Relaxed surfaces of WN39Mo6Ti30 (P-31m)

Miller indices refer to the conventional cell with roughly a = 5.1 Å, c = 32.0 Å. A slab's termination, or an adsorbate's site, needn't be the most stable one. Unless it was free, the lattice is the bulk crystal's, which may come from another functional.

A (0001) slab with Mo6N18Ti6W beyond the crystal's formula (Mo12N57Ti36W2), relaxed in PBEsol:
107
Lattice="5.0989 0 0 -2.5495 4.4158 0 0 0 59.3365" pbc="T T F"
N 1.699 0 7.568
N -0.85 1.472 7.568
N 1.7 2.944 7.568
Ti 0 0 8.362
Ti 2.549 1.472 8.357
Ti 0 2.944 8.357
N 3.407 0 9.887
N 0.846 1.465 9.887
N -1.703 2.95 9.887
Mo 1.721 0 11.163
Mo -0.861 1.491 11.163
Mo 1.689 2.925 11.163
N 3.457 0 12.398
N 0.821 1.422 12.398
N -1.729 2.994 12.398
W 0 0 13.605
N 1.645 0 14.836
N -0.822 1.424 14.836
N 1.727 2.991 14.836
Mo 3.373 0 16.07
Mo 0.863 1.495 16.07
Mo -1.686 2.921 16.07
N 1.689 0 17.377
N -0.845 1.463 17.377
N 1.705 2.953 17.377
Ti 0 0 18.729
Ti 2.549 1.472 18.742
Ti 0 2.944 18.742
N 3.4 0 19.877
N 0.849 1.471 19.877
N -1.7 2.945 19.877
Ti 1.699 0 21.087
Ti -0.849 1.471 21.087
Ti 1.7 2.945 21.087
N 0 0 22.336
N 2.549 1.472 22.335
N 0 2.944 22.335
Ti 3.4 0 23.573
Ti 0.85 1.472 23.573
Ti -1.7 2.944 23.573
N 1.699 0 24.778
N -0.849 1.471 24.778
N 1.7 2.944 24.778
Ti 0 0 25.993
Ti 2.549 1.472 25.991
Ti 0 2.944 25.991
N 3.399 0 27.225
N 0.85 1.472 27.225
N -1.7 2.944 27.225
Ti 1.701 0 28.454
Ti -0.851 1.473 28.454
Ti 1.699 2.943 28.454
N 0 0 29.668
N 2.549 1.472 29.668
N 0 2.944 29.668
Ti 3.398 0 30.882
Ti 0.851 1.473 30.882
Ti -1.699 2.943 30.882
N 1.699 0 32.112
N -0.85 1.472 32.112
N 1.7 2.944 32.112
Ti 0 0 33.343
Ti 2.549 1.472 33.345
Ti 0 2.944 33.345
N 3.4 0 34.559
N 0.849 1.471 34.559
N -1.7 2.944 34.559
Ti 1.699 0 35.763
Ti -0.85 1.472 35.763
Ti 1.7 2.944 35.763
N 0 0 37.001
N 2.549 1.472 37.001
N 0 2.944 37.001
Ti 3.4 0 38.249
Ti 0.849 1.471 38.249
Ti -1.7 2.945 38.249
N 1.699 0 39.459
N -0.849 1.471 39.459
N 1.7 2.945 39.459
Ti 0 0 40.607
Ti 2.549 1.472 40.595
Ti 0 2.944 40.595
N 3.41 0 41.959
N 0.845 1.463 41.959
N -1.705 2.953 41.959
Mo 1.726 0 43.267
Mo -0.863 1.495 43.267
Mo 1.686 2.921 43.267
N 3.454 0 44.501
N 0.822 1.424 44.501
N -1.727 2.991 44.501
W 0 0 45.731
N 1.642 0 46.938
N -0.821 1.422 46.938
N 1.729 2.994 46.938
Mo 3.378 0 48.174
Mo 0.861 1.491 48.174
Mo -1.689 2.925 48.174
N 1.692 0 49.449
N -0.846 1.465 49.449
N 1.703 2.95 49.449
Ti 0 0 50.974
Ti 2.549 1.472 50.98
Ti 0 2.944 50.98
N 3.4 0 51.768
N 0.85 1.472 51.768
N -1.7 2.944 51.768

A (0001) slab with N2 beyond the crystal's formula (Mo12N80Ti60W2), relaxed in PBEsol:
154
Lattice="5.0989 0 0 0 8.8316 0 0 0 49.2552" pbc="T T F"
N 0.022 0 7.039
W 0.016 0 8.729
N 1.678 0 9.823
N 4.266 1.457 9.782
N 4.266 7.375 9.782
N 1.697 2.939 9.921
N 4.251 4.416 9.903
N 1.697 5.893 9.921
Mo 3.386 2.964 10.976
Mo 0.861 4.416 11.031
Mo 3.386 5.867 10.976
Mo 3.375 0 11.052
Mo 0.864 1.504 11.082
Mo 0.864 7.328 11.082
N 4.23 1.488 12.33
N 4.23 7.343 12.33
N 1.678 0 12.359
N 1.72 2.963 12.391
N 4.26 4.416 12.373
N 1.72 5.869 12.391
Ti 5.098 0 13.678
Ti 2.558 1.477 13.692
Ti 5.09 2.953 13.688
Ti 2.544 4.416 13.692
Ti 5.09 5.879 13.688
Ti 2.558 7.355 13.692
N 3.4 0 14.835
N 0.846 1.47 14.832
N 3.4 2.942 14.844
N 0.847 4.416 14.845
N 3.4 5.89 14.844
N 0.846 7.361 14.832
Ti 1.703 0 16.05
Ti 4.247 1.467 16.057
Ti 1.698 2.943 16.055
Ti 4.244 4.416 16.057
Ti 1.698 5.889 16.055
Ti 4.247 7.364 16.057
N 0 0 17.299
N 2.548 1.472 17.299
N 5.098 2.943 17.298
N 2.547 4.416 17.3
N 5.098 5.888 17.298
N 2.548 7.36 17.299
Ti 3.397 0 18.535
Ti 0.85 1.471 18.532
Ti 3.399 2.944 18.534
Ti 0.849 4.416 18.535
Ti 3.399 5.888 18.534
Ti 0.85 7.361 18.532
N 1.699 0 19.739
N 4.249 1.472 19.739
N 1.699 2.944 19.739
N 4.248 4.416 19.738
N 1.699 5.888 19.739
N 4.249 7.359 19.739
Ti 0.001 0 20.952
Ti 2.549 1.472 20.952
Ti 5.097 2.944 20.954
Ti 2.549 4.416 20.954
Ti 5.097 5.888 20.954
Ti 2.549 7.36 20.952
N 3.399 0 22.184
N 0.849 1.472 22.185
N 3.399 2.944 22.185
N 0.849 4.416 22.185
N 3.399 5.888 22.185
N 0.849 7.36 22.185
Ti 1.7 0 23.415
Ti 4.249 1.472 23.415
Ti 1.7 2.944 23.415
Ti 4.249 4.416 23.415
Ti 1.7 5.888 23.415
Ti 4.249 7.359 23.415
N 0 0 24.627
N 2.549 1.472 24.628
N 0 2.944 24.627
N 2.55 4.416 24.628
N 0 5.888 24.627
N 2.549 7.36 24.628
Ti 3.399 0 25.84
Ti 0.849 1.472 25.84
Ti 3.399 2.944 25.84
Ti 0.849 4.416 25.84
Ti 3.399 5.888 25.84
Ti 0.849 7.36 25.84
N 1.7 0 27.07
N 4.25 1.472 27.07
N 1.7 2.944 27.071
N 4.249 4.416 27.071
N 1.7 5.888 27.071
N 4.25 7.36 27.07
Ti 0 0 28.301
Ti 2.551 1.472 28.301
Ti 0.001 2.944 28.303
Ti 2.549 4.416 28.304
Ti 0.001 5.888 28.303
Ti 2.551 7.36 28.301
N 3.4 0 29.517
N 0.851 1.472 29.516
N 3.4 2.944 29.517
N 0.851 4.416 29.516
N 3.4 5.888 29.517
N 0.851 7.36 29.516
Ti 1.7 0 30.72
Ti 4.25 1.472 30.722
Ti 1.699 2.945 30.723
Ti 4.252 4.416 30.72
Ti 1.699 5.887 30.723
Ti 4.25 7.36 30.722
N 0.003 0 31.955
N 2.551 1.472 31.957
N 0.001 2.944 31.956
N 2.55 4.416 31.957
N 0.001 5.888 31.956
N 2.551 7.359 31.957
Ti 3.405 0 33.198
Ti 0.852 1.473 33.2
Ti 3.401 2.949 33.198
Ti 0.847 4.416 33.205
Ti 3.401 5.883 33.198
Ti 0.852 7.359 33.2
N 1.703 0 34.411
N 4.248 1.474 34.411
N 1.704 2.945 34.424
N 4.248 4.416 34.42
N 1.704 5.886 34.424
N 4.248 7.357 34.411
Ti 0.006 0 35.563
Ti 2.558 1.463 35.567
Ti 5.091 2.939 35.563
Ti 2.551 4.416 35.577
Ti 5.091 5.893 35.563
Ti 2.558 7.369 35.567
N 3.389 0 36.883
N 0.829 1.453 36.864
N 3.419 2.928 36.925
N 0.872 4.416 36.897
N 3.419 5.904 36.925
N 0.829 7.379 36.864
Mo 1.689 0 38.224
Mo 1.686 2.912 38.173
Mo 4.273 4.416 38.204
Mo 1.686 5.92 38.173
Mo 4.262 1.452 38.279
Mo 4.262 7.38 38.279
N 0.853 1.477 39.334
N 0.853 7.355 39.334
N 3.398 0 39.352
N 0.872 4.416 39.432
N 3.382 2.959 39.474
N 3.382 5.873 39.474
W 2.533 4.416 40.526
N 2.527 4.416 42.216

A (0001) slab with N42Ti38 beyond the crystal's formula (Mo12N120Ti98W2), relaxed in PBEsol:
232
Lattice="5.0989 0 0 0 8.8316 0 0 0 63.9834" pbc="T T F"
Ti 4.25 7.363 7.771
N 5.059 5.999 8.697
N 2.664 7.363 8.712
N 5.059 8.726 8.696
N 2.537 1.445 8.821
N 0.004 2.947 8.781
N 2.537 4.449 8.82
Ti 3.382 2.947 9.622
Ti 0.833 1.494 9.653
Ti 0.833 4.4 9.653
Ti 3.355 0.089 9.845
Ti 3.355 5.805 9.845
Ti 0.946 7.363 9.89
N 1.692 0.014 11.073
N 4.261 1.484 11.061
N 1.688 2.947 11.053
N 4.261 4.409 11.061
N 1.692 5.879 11.073
N 4.26 7.363 11.124
Ti 2.536 1.458 12.272
Ti 5.069 2.947 12.252
Ti 2.536 4.436 12.272
Ti 0.025 5.898 12.302
Ti 2.576 7.363 12.318
Ti 0.025 8.827 12.302
N 3.408 0.018 13.512
N 0.843 1.487 13.501
N 3.396 2.947 13.496
N 0.843 4.407 13.501
N 3.408 5.875 13.512
N 0.865 7.363 13.515
Ti 1.696 0.008 14.733
Ti 4.255 1.479 14.731
Ti 1.708 2.946 14.704
Ti 4.255 4.415 14.731
Ti 1.696 5.886 14.733
Ti 4.246 7.362 14.71
N 2.552 1.473 15.945
N 0.007 2.947 15.943
N 2.552 4.42 15.946
N 5.098 5.894 15.95
N 2.549 7.362 15.952
N 5.098 8.83 15.951
Ti 3.406 0.004 17.17
Ti 0.851 1.481 17.163
Ti 3.394 2.946 17.158
Ti 0.85 4.413 17.163
Ti 3.407 5.889 17.17
Ti 0.853 7.362 17.175
N 1.702 0.005 18.389
N 4.251 1.476 18.392
N 1.701 2.946 18.395
N 4.251 4.416 18.392
N 1.702 5.888 18.389
N 4.251 7.362 18.391
Ti 0.002 0 19.62
Ti 2.551 1.473 19.62
Ti 0.001 2.946 19.621
Ti 2.551 4.42 19.619
Ti 0.002 5.893 19.621
Ti 2.552 7.362 19.619
N 3.402 0.001 20.838
N 0.851 1.474 20.835
N 3.4 2.946 20.834
N 0.851 4.418 20.835
N 3.401 5.89 20.838
N 0.852 7.362 20.839
Ti 1.701 0.004 22.042
Ti 4.251 1.476 22.042
Ti 1.703 2.946 22.043
Ti 4.25 4.416 22.042
Ti 1.701 5.888 22.042
Ti 4.25 7.362 22.045
N 0.001 0.001 23.278
N 2.551 1.473 23.279
N 0.002 2.946 23.279
N 2.551 4.418 23.279
N 0.001 5.89 23.279
N 2.551 7.361 23.279
Ti 3.402 0.002 24.526
Ti 0.85 1.472 24.525
Ti 3.4 2.946 24.525
Ti 0.851 4.418 24.525
Ti 3.4 5.888 24.526
Ti 0.852 7.362 24.526
N 1.701 0.002 25.736
N 4.25 1.473 25.735
N 1.7 2.946 25.735
N 4.25 4.417 25.736
N 1.701 5.889 25.735
N 4.251 7.361 25.735
Ti 0.001 0.001 26.884
Ti 2.551 1.473 26.871
Ti 0.001 2.945 26.872
Ti 2.551 4.417 26.883
Ti 0.001 5.889 26.872
Ti 2.55 7.361 26.872
N 3.411 0.001 28.234
N 0.845 1.463 28.234
N 3.394 2.955 28.234
N 0.862 4.417 28.234
N 3.394 5.879 28.234
N 0.845 7.37 28.234
Mo 1.728 0.001 29.543
Mo 4.235 1.497 29.543
Mo 1.686 2.921 29.543
Mo 4.277 4.417 29.543
Mo 1.686 5.913 29.543
Mo 4.236 7.336 29.543
N 3.449 0.001 30.776
N 0.825 1.429 30.776
N 3.375 2.987 30.776
N 0.9 4.416 30.776
N 3.374 5.845 30.776
N 0.825 7.403 30.776
W 0 0 31.992
W 2.549 4.416 31.992
N 1.65 -0.001 33.207
N 4.274 1.428 33.207
N 1.725 2.986 33.207
N 4.199 4.415 33.207
N 1.724 5.844 33.207
N 4.274 7.402 33.207
Mo 3.371 -0.001 34.441
Mo 0.863 1.495 34.44
Mo 3.413 2.919 34.441
Mo 0.822 4.415 34.44
Mo 3.413 5.911 34.441
Mo 0.863 7.335 34.441
N 1.688 -0.001 35.75
N 4.254 1.461 35.749
N 1.704 2.953 35.75
N 4.237 4.415 35.749
N 1.705 5.877 35.749
N 4.254 7.369 35.749
Ti 2.549 1.471 37.112
Ti 5.098 2.942 37.111
Ti 2.548 4.414 37.1
Ti 5.098 5.886 37.111
Ti 2.548 7.358 37.112
Ti 5.098 8.83 37.1
N 0.848 1.47 38.249
N 3.398 2.943 38.248
N 0.849 4.415 38.248
N 3.399 5.886 38.248
N 0.849 7.358 38.248
N 3.398 8.83 38.248
Ti 4.247 1.469 39.458
Ti 1.699 2.944 39.457
Ti 4.247 4.414 39.458
Ti 1.699 5.885 39.458
Ti 4.249 7.36 39.458
Ti 1.697 8.83 39.458
N 2.548 1.47 40.704
N 5.098 2.942 40.704
N 2.548 4.414 40.705
N 5.097 5.886 40.704
N 2.548 7.358 40.704
N 5.098 8.83 40.705
Ti 0.849 1.47 41.939
Ti 3.398 2.944 41.941
Ti 0.848 4.416 41.942
Ti 3.396 5.886 41.94
Ti 0.848 7.356 41.942
Ti 3.398 8.828 41.941
N 4.247 1.469 43.145
N 1.698 2.941 43.146
N 4.247 4.413 43.148
N 1.699 5.885 43.149
N 4.248 7.358 43.148
N 1.697 8.83 43.146
Ti 5.097 0 44.364
Ti 2.547 1.47 44.364
Ti 5.097 2.939 44.363
Ti 2.548 4.412 44.364
Ti 5.098 5.886 44.362
Ti 2.548 7.359 44.363
N 0.848 1.469 45.592
N 3.397 2.944 45.594
N 0.848 4.415 45.592
N 3.398 5.885 45.589
N 0.848 7.355 45.592
N 3.397 8.827 45.594
Ti 4.246 1.47 46.809
Ti 1.692 2.942 46.814
Ti 4.249 4.419 46.82
Ti 1.705 5.886 46.825
Ti 4.248 7.351 46.821
Ti 1.693 8.828 46.814
N 0.001 0.001 48.033
N 2.55 1.469 48.032
N 0.001 2.937 48.033
N 2.546 4.411 48.038
N 5.092 5.885 48.04
N 2.546 7.359 48.038
Ti 0.853 1.469 49.274
Ti 3.403 2.946 49.251
Ti 0.844 4.417 49.252
Ti 3.391 5.885 49.279
Ti 0.844 7.353 49.252
Ti 3.403 8.824 49.251
N 4.234 1.469 50.469
N 1.691 2.956 50.471
N 4.256 4.425 50.482
N 1.703 5.885 50.487
N 4.256 7.345 50.482
N 1.691 8.813 50.471
Ti 5.074 0.005 51.681
Ti 2.523 1.469 51.666
Ti 5.074 2.933 51.681
Ti 2.563 4.396 51.712
Ti 0.03 5.885 51.731
Ti 2.563 7.374 51.712
N 0.839 1.469 52.859
N 3.407 2.952 52.911
N 0.838 4.422 52.923
N 3.411 5.885 52.93
N 0.838 7.347 52.923
N 3.407 8.817 52.911
Ti 4.153 1.469 54.093
Ti 1.744 3.027 54.139
Ti 1.744 8.742 54.139
Ti 4.266 4.431 54.331
Ti 4.266 7.338 54.33
Ti 1.717 5.885 54.362
N 2.562 4.383 55.163
N 5.094 5.885 55.202
N 2.562 7.387 55.163
N 0.04 0.105 55.287
N 2.435 1.469 55.271
N 0.04 2.832 55.287
Ti 0.849 1.469 56.212

A (0001) slab with N30Ti26 beyond the crystal's formula (Mo12N108Ti86W2), relaxed in PBEsol:
208
Lattice="5.0989 0 0 0 8.8316 0 0 0 59.0022" pbc="T T F"
Ti 3.398 5.887 7.725
N 4.252 1.472 8.736
N 4.209 4.525 8.651
N 1.812 5.887 8.669
N 4.209 7.249 8.651
N 1.686 2.973 8.776
N 1.686 8.802 8.776
Ti 5.08 0.02 9.61
Ti 2.53 1.472 9.578
Ti 5.08 2.924 9.609
Ti 2.504 4.329 9.798
Ti 0.096 5.888 9.841
Ti 2.504 7.446 9.797
N 3.411 0.008 11.016
N 0.836 1.472 11.007
N 3.41 2.935 11.016
N 0.841 4.406 11.028
N 0.841 7.369 11.028
N 3.41 5.887 11.08
Ti 4.219 1.472 12.212
Ti 1.686 2.957 12.23
Ti 1.687 8.817 12.23
Ti 4.273 4.422 12.26
Ti 1.724 5.888 12.277
Ti 4.272 7.352 12.26
N 2.545 1.472 13.45
N 5.091 0.012 13.455
N 5.091 2.931 13.454
N 2.557 4.4 13.465
N 0.014 5.887 13.468
N 2.557 7.375 13.465
Ti 0.856 1.472 14.65
Ti 3.402 0.004 14.675
Ti 3.403 2.939 14.676
Ti 0.843 4.41 14.679
Ti 3.395 5.888 14.657
Ti 0.845 7.363 14.679
N 4.253 1.471 15.896
N 1.701 2.946 15.899
N 4.247 4.419 15.903
N 1.698 5.887 15.905
N 4.247 7.356 15.903
N 1.701 8.829 15.899
Ti 0 0.005 17.128
Ti 2.542 1.472 17.124
Ti 0 2.938 17.129
Ti 2.555 4.416 17.133
Ti 0.001 5.887 17.141
Ti 2.555 7.358 17.135
N 3.4 0.002 18.347
N 3.4 2.942 18.347
N 0.851 4.413 18.344
N 3.399 5.887 18.345
N 0.85 7.362 18.344
N 0.85 1.471 18.35
Ti 4.248 1.471 19.55
Ti 1.699 2.947 19.549
Ti 1.703 5.887 19.55
Ti 1.698 8.828 19.549
Ti 4.248 4.421 19.551
Ti 4.249 7.354 19.551
N 0 0 20.785
N 2.549 1.472 20.786
N 0 2.943 20.786
N 2.55 4.415 20.787
N 0 5.887 20.788
N 2.55 7.36 20.788
Ti 3.401 0 22.034
Ti 0.85 1.471 22.037
Ti 3.399 2.944 22.034
Ti 0.85 4.416 22.034
Ti 3.397 5.886 22.038
Ti 0.849 7.36 22.034
N 1.699 -0.001 23.244
N 4.25 1.471 23.244
N 1.699 2.944 23.244
N 4.249 4.416 23.244
N 1.699 5.887 23.244
N 4.249 7.359 23.244
Ti 2.55 1.471 24.379
Ti 5.097 2.944 24.38
Ti 2.548 4.414 24.391
Ti 0.002 5.887 24.38
Ti 2.548 7.361 24.379
Ti 5.097 8.83 24.392
N 3.41 0 25.743
N 0.844 1.462 25.742
N 3.393 2.953 25.743
N 0.861 4.415 25.743
N 3.394 5.878 25.742
N 0.844 7.369 25.743
Mo 1.727 0 27.051
Mo 4.235 1.496 27.052
Mo 1.685 2.919 27.052
Mo 4.276 4.415 27.051
Mo 1.686 5.911 27.051
Mo 4.235 7.335 27.051
N 3.449 -0.001 28.285
N 0.825 1.429 28.285
N 3.374 2.987 28.285
N 0.9 4.416 28.285
N 3.374 5.844 28.285
N 0.824 7.403 28.285
W 0 0 29.501
W 2.549 4.416 29.501
N 1.65 0.001 30.717
N 4.274 1.429 30.717
N 1.725 2.987 30.717
N 4.199 4.416 30.717
N 1.725 5.845 30.717
N 4.274 7.403 30.717
Mo 3.372 0 31.951
Mo 0.864 1.497 31.951
Mo 3.413 2.92 31.951
Mo 0.823 4.416 31.951
Mo 3.414 5.912 31.95
Mo 0.864 7.336 31.95
N 1.689 0 33.259
N 4.254 1.462 33.259
N 1.705 2.954 33.26
N 4.238 4.416 33.259
N 1.706 5.879 33.259
N 4.255 7.37 33.26
Ti 0.002 0.001 34.61
Ti 2.551 1.471 34.623
Ti 5.097 2.944 34.622
Ti 2.55 4.418 34.611
Ti 0.002 5.887 34.622
Ti 2.548 7.36 34.623
N 3.4 0.001 35.758
N 0.85 1.472 35.758
N 3.399 2.945 35.758
N 0.85 4.416 35.758
N 3.4 5.888 35.758
N 0.849 7.36 35.759
Ti 1.698 0 36.968
Ti 4.25 1.472 36.969
Ti 1.702 2.945 36.965
Ti 4.249 4.416 36.968
Ti 1.7 5.888 36.968
Ti 4.249 7.361 36.965
N 0 0 38.217
N 2.549 1.472 38.214
N 0 2.944 38.214
N 2.549 4.417 38.215
N 0 5.889 38.216
N 2.55 7.36 38.216
Ti 3.401 0.003 39.453
Ti 0.85 1.478 39.452
Ti 3.396 2.945 39.452
Ti 0.851 4.41 39.452
Ti 3.4 5.885 39.453
Ti 0.85 7.36 39.452
N 4.249 1.47 40.658
N 1.7 2.945 40.657
N 4.248 4.418 40.658
N 1.699 5.89 40.655
N 4.249 7.36 40.652
N 1.698 8.83 40.655
Ti 2.544 1.473 41.867
Ti 5.098 2.944 41.862
Ti 2.544 4.415 41.869
Ti 0 5.894 41.873
Ti 2.557 7.36 41.878
Ti 0 8.826 41.875
N 3.398 0.002 43.104
N 0.852 1.476 43.099
N 3.401 2.944 43.098
N 0.852 4.413 43.099
N 3.398 5.886 43.103
N 0.846 7.36 43.106
Ti 4.254 1.468 44.323
Ti 1.703 2.943 44.346
Ti 4.256 4.421 44.323
Ti 1.696 5.893 44.327
Ti 1.697 8.828 44.327
Ti 4.243 7.359 44.352
N 2.542 1.457 45.537
N 5.085 2.944 45.534
N 2.542 4.431 45.537
N 0.008 5.901 45.548
N 0.008 8.82 45.547
N 2.554 7.36 45.552
Ti 0.827 1.48 46.742
Ti 3.375 2.944 46.725
Ti 0.826 4.409 46.742
Ti 3.412 0.015 46.773
Ti 3.413 5.874 46.772
Ti 0.88 7.359 46.79
N 1.689 2.944 47.923
N 4.258 1.463 47.974
N 4.258 4.425 47.975
N 1.688 5.896 47.986
N 4.263 7.36 47.995
N 1.688 8.824 47.986
Ti 2.595 1.386 49.205
Ti 5.002 2.944 49.161
Ti 2.595 4.502 49.204
Ti 0.019 5.908 49.393
Ti 2.569 7.36 49.424
Ti 0.019 8.812 49.393
N 3.413 0.03 50.226
N 3.413 5.858 50.226
N 3.287 2.944 50.333
N 0.847 7.36 50.267
N 0.89 1.582 50.351
N 0.89 4.306 50.351
Ti 1.701 2.944 51.277
